Relaxed point defects in Bi2ZnO5 (Pbca)

Each is one defect in a periodic cell, named by the atoms that it adds and removes. Nearby atoms may have rearranged, and its site needn't be the most stable one. Unless it was free, the lattice is the bulk crystal's, which may come from another functional.

O in place of one Zn atom (Bi32O81Zn15, charge +2), loosely relaxed in r2SCAN:
128
Lattice="-11.0477 0 0 -5.5238 0 10.0738 0 16.0292 0" pbc="T T T"
O -0.944 2.282 0.043
O -6.964 2.857 0.005
O -3.739 5.74 0.026
O -10.022 13.798 0.064
O -4.55 13.848 0.091
O -7.211 15.314 0.067
O -0.848 6.973 0.239
O -6.572 7.189 0.152
O -1.632 15.199 0.168
Bi -7.74 1.092 1.131
Bi -11.616 8.94 1.163
Bi -6.16 9.038 1.188
Bi -2.104 0.996 1.261
Bi -3.367 12.031 1.337
Bi -4.944 3.924 1.363
Bi -10.52 3.957 1.42
Zn -7.951 6.333 1.397
Zn -2.494 6.331 1.449
Bi -8.881 11.999 1.363
Zn -11.294 14.38 1.438
Zn -5.85 14.469 1.399
O -10.855 10.801 1.871
O -5.333 10.848 1.898
O -2.948 2.8 2.013
O -5.951 0.302 2.082
O -8.701 2.671 2.174
O -7.824 8.137 2.23
O -2.285 8.137 2.187
O -11.468 0.147 2.263
O -6.538 5.216 2.275
O -1.709 13.233 2.266
O -7.234 13.278 2.25
O -12.119 5.236 2.379
O -8.717 0.072 2.735
O -3.826 5.215 2.749
O -9.31 5.305 2.674
O -5.057 8.154 2.78
O -10.006 13.217 2.786
O -4.469 13.248 2.756
O -3.201 0.143 2.882
O -10.594 8.173 2.862
O -8.061 10.801 3.085
O -2.584 10.827 3.061
O -5.759 2.839 3.152
O -11.272 2.856 3.157
Zn -10.774 6.376 3.623
Zn -5.245 6.374 3.608
Bi -11.646 11.932 3.633
Zn -8.562 14.361 3.628
Zn -3.03 14.355 3.632
Bi -7.712 4.036 3.695
Bi -2.234 3.97 3.724
Bi -6.114 11.996 3.652
Bi -10.32 1.048 3.791
Bi -4.939 0.984 3.833
Bi -3.377 9.023 3.807
Bi -8.873 8.996 3.879
O -3.734 7.148 4.815
O -9.276 7.096 4.877
O -4.508 15.154 4.866
O -9.942 15.25 4.888
O -7.321 13.738 5.019
O -12.782 13.753 4.994
O -6.607 0.751 5.125
O -12.028 0.886 5.127
O -9.233 2.285 5.067
O -11.938 5.744 5.125
O -6.436 5.737 5.064
O -10.003 10.228 5.124
O -4.553 10.211 5.068
O -3.864 2.197 5.16
O -7.229 8.773 5.219
O -12.77 8.884 5.178
Bi -11.661 15.071 6.129
Bi -13.18 7.054 6.2
Bi -6.128 14.972 6.22
Bi -10.57 4.047 6.323
Bi -7.677 6.94 6.258
Zn -8.022 1.509 6.376
Zn -13.542 1.556 6.355
Bi -5.04 3.951 6.401
Bi -14.425 12.008 6.384
Zn -5.809 9.603 6.453
Zn -11.3 9.67 6.469
Bi -8.862 12.116 6.471
O -12.46 3.094 6.895
O -8.558 5.09 7.013
O -14.221 5.324 7.014
O -5.318 13.194 7.017
O -6.68 2.699 7.318
O -5.972 7.796 7.295
O -11.479 7.851 7.269
O -7.251 10.811 7.273
O -12.719 10.856 7.27
O -10.715 13.577 7.254
O -7.766 15.828 7.295
O -13.262 15.911 7.286
O -10.338 0.266 7.657
O -9.582 2.48 7.727
O -14.255 7.896 7.811
O -4.482 10.741 7.8
O -10.02 10.85 7.845
O -4.987 15.924 7.76
O -8.737 7.811 7.873
O -14.979 2.875 7.967
O -10.636 1.521 8.134
O -13.627 13.203 8.124
O -11.401 5.129 8.198
O -5.831 5.104 8.217
O -8.058 13.194 8.245
Bi -13.317 4.078 8.547
Zn -8.596 9.64 8.637
Zn -5.31 1.574 8.719
Zn -14.11 9.646 8.682
Bi -6.12 11.993 8.743
Bi -7.698 3.97 8.765
Bi -15.88 6.909 8.832
Bi -11.669 12.075 8.75
Bi -10.447 6.998 8.919
Bi -14.424 15.015 8.863
Bi -8.854 15.07 8.978
O -14.427 5.512 9.844
O -14.904 0.816 9.922
O -10.027 8.842 9.919
O -7.221 10.119 9.936
O -9.224 0.871 10.047
O -15.433 8.694 9.962
O -12.82 10.262 9.994

O in place of one Zn atom (Bi32O81Zn15, charge -2), loosely relaxed in r2SCAN:
128
Lattice="-11.0477 0 0 -5.5238 0 10.0738 0 16.0292 0" pbc="T T T"
O -3.695 5.79 0.011
O -10.048 13.79 0.028
O -0.876 2.267 0.051
O -9.219 5.79 0.052
O -0.991 7.135 0.141
O -6.532 7.164 0.133
O -4.538 13.786 0.112
O -6.66 2.54 0.202
O -7.297 15.179 0.171
O -1.658 15.169 0.163
Bi -7.652 1.038 1.188
Bi -2.072 1.011 1.232
Bi -11.669 8.982 1.164
Bi -6.15 9.005 1.168
Bi -4.918 3.865 1.307
Bi -8.899 11.986 1.33
Bi -3.408 11.98 1.316
Bi -10.434 3.968 1.393
Zn -7.961 6.35 1.423
Zn -2.467 6.329 1.424
Zn -11.313 14.36 1.411
Zn -5.847 14.386 1.416
O -10.859 10.804 1.902
O -5.358 10.808 1.947
O -2.929 2.788 2.013
O -5.969 0.133 2.234
O -8.652 2.685 2.173
O -6.557 5.157 2.213
O -7.811 8.144 2.24
O -2.29 8.132 2.231
O -1.735 13.189 2.201
O -11.472 0.109 2.256
O -12.068 5.228 2.3
O -7.26 13.213 2.258
O -8.729 0.058 2.745
O -3.791 5.205 2.748
O -10.033 13.216 2.748
O -3.196 0.114 2.826
O -9.297 5.238 2.806
O -5.051 8.135 2.77
O -10.581 8.155 2.803
O -4.506 13.192 2.78
O -11.276 2.811 3.113
O -5.703 2.791 3.081
O -8.115 10.822 3.079
O -2.596 10.813 3.065
Zn -5.201 6.332 3.573
Zn -10.75 6.374 3.638
Bi -11.679 11.942 3.633
Zn -8.583 14.345 3.611
Zn -3.092 14.346 3.578
Bi -7.66 3.982 3.698
Bi -2.169 3.99 3.718
Bi -6.151 11.966 3.688
Bi -10.343 1.022 3.809
Bi -4.88 0.984 3.85
Bi -3.394 9.014 3.833
Bi -8.909 9.019 3.853
O -6.469 5.819 4.949
O -9.295 7.189 4.898
O -3.775 7.188 4.868
O -12.859 13.719 4.9
O -4.53 15.142 4.876
O -9.989 15.184 4.853
O -12.025 5.822 5.009
O -7.309 13.778 4.979
O -12.037 0.863 5.129
O -9.22 2.218 5.075
O -3.731 2.213 5.073
O -4.562 10.249 5.065
O -10.071 10.257 5.075
O -6.546 0.862 5.183
O -12.792 8.91 5.187
O -7.241 8.887 5.186
Bi -11.732 14.987 6.097
Bi -7.614 7.028 6.217
Bi -13.175 7.053 6.228
Bi -6.178 15.035 6.221
Zn -13.479 1.636 6.432
Bi -10.387 3.999 6.365
Bi -4.896 4.038 6.424
Bi -14.432 12.058 6.394
Bi -8.881 12.084 6.433
Zn -7.988 1.676 6.508
Zn -11.32 9.686 6.46
Zn -5.786 9.664 6.477
O -12.258 3.066 6.967
O -14.105 5.349 7.04
O -8.375 5.253 6.989
O -10.833 13.208 6.978
O -5.357 13.212 6.975
O -13.51 15.827 7.119
O -7.925 15.859 7.193
O -11.512 7.919 7.294
O -5.962 7.886 7.287
O -12.762 10.834 7.295
O -7.231 10.802 7.311
O -6.493 2.768 7.351
O -9.199 2.84 7.723
O -14.822 2.806 7.829
O -8.743 7.913 7.801
O -14.273 7.958 7.815
O -10.002 10.814 7.825
O -4.482 10.815 7.812
O -5.145 15.883 7.881
O -11.166 5.234 8.086
O -5.691 5.205 8.141
O -13.619 13.219 8.121
O -10.971 15.69 8.144
O -8.079 13.196 8.186
O -11.215 0.935 8.354
Zn -8.556 9.666 8.642
Zn -5.216 1.672 8.675
Bi -13.131 4.045 8.654
Bi -7.691 4.03 8.722
Zn -14.098 9.696 8.671
Bi -11.65 12.087 8.699
Bi -6.147 12.071 8.731
Bi -15.886 6.989 8.87
Bi -10.382 7.018 8.869
Bi -14.442 15.049 8.864
Bi -8.871 15.086 8.98
O -14.823 0.864 9.905
O -15.526 8.849 9.927
O -10.009 8.872 9.918
O -9.198 0.924 10.007
O -7.312 10.231 10.032
O -12.84 10.258 10.04

O in place of one Zn atom (Bi32O81Zn15, charge +1, atomic moments summing to 0.9 μB), loosely relaxed in r2SCAN:
128
Lattice="-11.0477 0 0 -5.5238 0 10.0738 0 16.0292 0" pbc="T T T"
O -0.922 2.292 0.038
O -3.706 5.749 0.003
O -6.819 2.651 0.097
O -6.554 7.155 0.142
O -10.02 13.797 0.059
O -4.53 13.843 0.083
O -7.208 15.262 0.092
O -0.918 7.049 0.203
O -1.63 15.205 0.162
Bi -7.696 1.046 1.173
Bi -11.641 8.963 1.165
Bi -6.156 9.014 1.17
Bi -2.088 1.007 1.254
Bi -4.951 3.897 1.332
Bi -3.364 12.013 1.344
Bi -10.502 3.964 1.436
Zn -7.986 6.338 1.399
Zn -2.495 6.346 1.433
Bi -8.887 11.994 1.361
Zn -11.294 14.381 1.431
Zn -5.834 14.417 1.409
O -10.868 10.811 1.893
O -5.333 10.824 1.904
O -2.951 2.803 2.003
O -5.946 0.204 2.149
O -11.447 0.153 2.25
O -8.743 2.623 2.2
O -6.573 5.176 2.231
O -7.828 8.131 2.222
O -2.296 8.144 2.205
O -7.235 13.244 2.253
O -1.709 13.23 2.265
O -12.119 5.248 2.365
O -8.71 0.028 2.738
O -3.846 5.212 2.733
O -9.321 5.263 2.755
O -5.063 8.142 2.773
O -10.598 8.163 2.847
O -10.008 13.216 2.786
O -4.471 13.232 2.769
O -3.169 0.136 2.877
O -5.749 2.797 3.099
O -8.078 10.8 3.091
O -2.588 10.825 3.081
O -11.31 2.853 3.166
Zn -10.789 6.377 3.644
Zn -5.256 6.358 3.584
Zn -8.56 14.342 3.643
Zn -3.024 14.35 3.63
Bi -7.701 3.99 3.691
Bi -2.247 3.985 3.718
Bi -11.648 11.941 3.653
Bi -6.119 11.971 3.659
Bi -4.909 0.975 3.829
Bi -10.304 1.061 3.771
Bi -3.389 9.011 3.821
Bi -8.886 8.993 3.874
O -3.748 7.137 4.822
O -9.301 7.116 4.895
O -4.479 15.151 4.88
O -9.941 15.251 4.882
O -9.208 2.275 5.047
O -6.466 5.748 5.014
O -7.305 13.734 5.018
O -12.773 13.764 4.996
O -6.58 0.757 5.133
O -12.023 0.891 5.12
O -3.84 2.209 5.135
O -11.967 5.752 5.134
O -10.013 10.227 5.124
O -4.562 10.211 5.071
O -7.234 8.785 5.209
O -12.786 8.876 5.19
Bi -11.651 15.093 6.13
Bi -7.673 6.942 6.241
Bi -13.21 7.051 6.236
Bi -6.114 14.972 6.22
Bi -10.595 4.078 6.3
Zn -8.015 1.514 6.374
Zn -13.532 1.576 6.358
Bi -5.024 3.969 6.427
Bi -14.423 12.024 6.373
Zn -5.811 9.611 6.462
Zn -11.31 9.665 6.466
Bi -8.859 12.116 6.472
O -12.462 3.132 6.864
O -8.531 5.094 6.983
O -5.323 13.185 7.003
O -14.259 5.362 7.086
O -10.717 13.577 7.234
O -6.68 2.699 7.311
O -5.971 7.798 7.284
O -11.51 7.876 7.29
O -7.251 10.811 7.282
O -12.713 10.878 7.256
O -7.761 15.826 7.286
O -13.247 15.925 7.291
O -10.324 0.274 7.642
O -9.587 2.504 7.701
O -8.742 7.832 7.838
O -14.289 7.949 7.811
O -4.48 10.766 7.792
O -10.017 10.865 7.849
O -4.986 15.903 7.775
O -14.972 2.827 7.923
O -10.629 1.542 8.112
O -11.298 5.156 8.135
O -13.628 13.214 8.107
O -5.845 5.113 8.225
O -8.055 13.203 8.238
Bi -13.29 4.047 8.61
Zn -8.593 9.642 8.637
Zn -5.287 1.573 8.718
Bi -7.693 3.995 8.745
Zn -14.111 9.678 8.681
Bi -6.119 12.012 8.745
Bi -11.668 12.096 8.736
Bi -15.892 6.941 8.858
Bi -10.426 6.986 8.89
Bi -14.406 15.019 8.87
Bi -8.851 15.078 8.971
O -14.861 0.817 9.921
O -15.483 8.771 9.946
O -10.015 8.832 9.911
O -9.215 0.873 10.038
O -14.609 5.651 9.964
O -7.264 10.166 9.968
O -12.809 10.263 9.992

O in place of one Zn atom (Bi32O81Zn15, charge -1, atomic moments summing to 0.8 μB), loosely relaxed in r2SCAN:
128
Lattice="-11.0477 0 0 -5.5238 0 10.0738 0 16.0292 0" pbc="T T T"
O -3.695 5.792 0
O -0.873 2.242 0.064
O -9.222 5.785 0.05
O -0.989 7.134 0.14
O -6.526 7.159 0.132
O -10.025 13.782 0.065
O -4.539 13.82 0.062
O -7.226 15.215 0.112
O -6.646 2.468 0.162
O -1.582 15.179 0.185
Bi -7.657 1.028 1.201
Bi -11.674 8.98 1.161
Bi -6.154 9.002 1.162
Bi -2.055 1.014 1.265
Bi -4.939 3.867 1.309
Bi -8.9 11.979 1.345
Bi -3.399 11.957 1.319
Bi -10.442 3.969 1.397
Zn -2.471 6.337 1.415
Zn -7.967 6.353 1.417
Zn -5.839 14.386 1.409
Zn -11.289 14.34 1.46
O -10.871 10.802 1.902
O -5.362 10.808 1.938
O -2.947 2.786 2
O -8.654 2.671 2.168
O -6.573 5.153 2.213
O -2.3 8.14 2.222
O -7.826 8.154 2.226
O -7.266 13.223 2.25
O -1.737 13.178 2.209
O -11.485 0.08 2.31
O -5.988 0.117 2.252
O -12.08 5.226 2.299
O -3.801 5.21 2.74
O -4.515 13.201 2.74
O -8.743 0.046 2.757
O -3.205 0.114 2.828
O -9.308 5.233 2.811
O -5.063 8.136 2.771
O -10.592 8.166 2.812
O -10.031 13.196 2.782
O -11.294 2.789 3.111
O -5.72 2.776 3.079
O -8.112 10.826 3.098
O -2.615 10.809 3.06
Zn -5.205 6.334 3.576
Zn -10.756 6.381 3.637
Bi -11.688 11.913 3.632
Zn -8.587 14.339 3.63
Zn -3.105 14.338 3.562
Bi -7.669 3.987 3.7
Bi -2.184 3.997 3.711
Bi -6.148 11.969 3.669
Bi -10.345 1.02 3.825
Bi -3.406 9.006 3.833
Bi -4.896 0.976 3.858
Bi -8.909 9.017 3.856
O -6.476 5.813 4.948
O -9.298 7.187 4.899
O -3.778 7.18 4.87
O -12.902 13.699 4.909
O -4.53 15.132 4.874
O -10.019 15.17 4.881
O -12.03 5.822 5.008
O -7.334 13.772 5.012
O -12.058 0.838 5.14
O -9.231 2.197 5.101
O -3.751 2.2 5.082
O -4.571 10.25 5.059
O -10.06 10.265 5.09
O -6.567 0.836 5.201
O -12.802 8.912 5.184
O -7.241 8.884 5.183
Bi -11.778 14.975 6.064
Bi -7.615 7.029 6.218
Bi -13.179 7.052 6.23
Bi -6.172 15.028 6.225
Zn -13.49 1.646 6.435
Bi -10.399 4.022 6.367
Bi -4.897 4.031 6.439
Bi -14.457 12.041 6.385
Bi -8.901 12.094 6.421
Zn -7.988 1.668 6.537
Zn -11.334 9.693 6.457
Zn -5.804 9.661 6.468
O -12.265 3.078 6.96
O -8.382 5.255 7.003
O -5.369 13.212 6.987
O -10.878 13.295 7.003
O -14.111 5.356 7.064
O -13.412 15.85 7.187
O -11.52 7.926 7.293
O -5.967 7.887 7.289
O -12.772 10.848 7.285
O -7.259 10.828 7.294
O -7.886 15.86 7.27
O -6.49 2.759 7.368
O -9.199 2.851 7.717
O -14.818 2.798 7.842
O -8.749 7.929 7.794
O -14.279 7.959 7.808
O -4.504 10.799 7.81
O -10.029 10.852 7.829
O -10.652 15.87 7.856
O -5.089 15.881 7.852
O -11.175 5.243 8.076
O -5.698 5.201 8.148
O -13.655 13.217 8.12
O -11.045 1.011 8.216
O -8.09 13.212 8.194
Zn -8.578 9.686 8.633
Zn -5.218 1.655 8.678
Bi -13.132 4.047 8.657
Bi -7.693 4.04 8.727
Zn -14.11 9.692 8.671
Bi -6.138 12.044 8.736
Bi -11.683 12.09 8.711
Bi -15.886 6.99 8.868
Bi -10.379 7.024 8.861
Bi -14.433 15.038 8.889
Bi -8.781 15.061 9.032
O -14.837 0.834 9.928
O -15.528 8.849 9.929
O -10.012 8.878 9.914
O -9.18 0.868 10.016
O -7.31 10.232 10.016
O -12.831 10.261 10.019
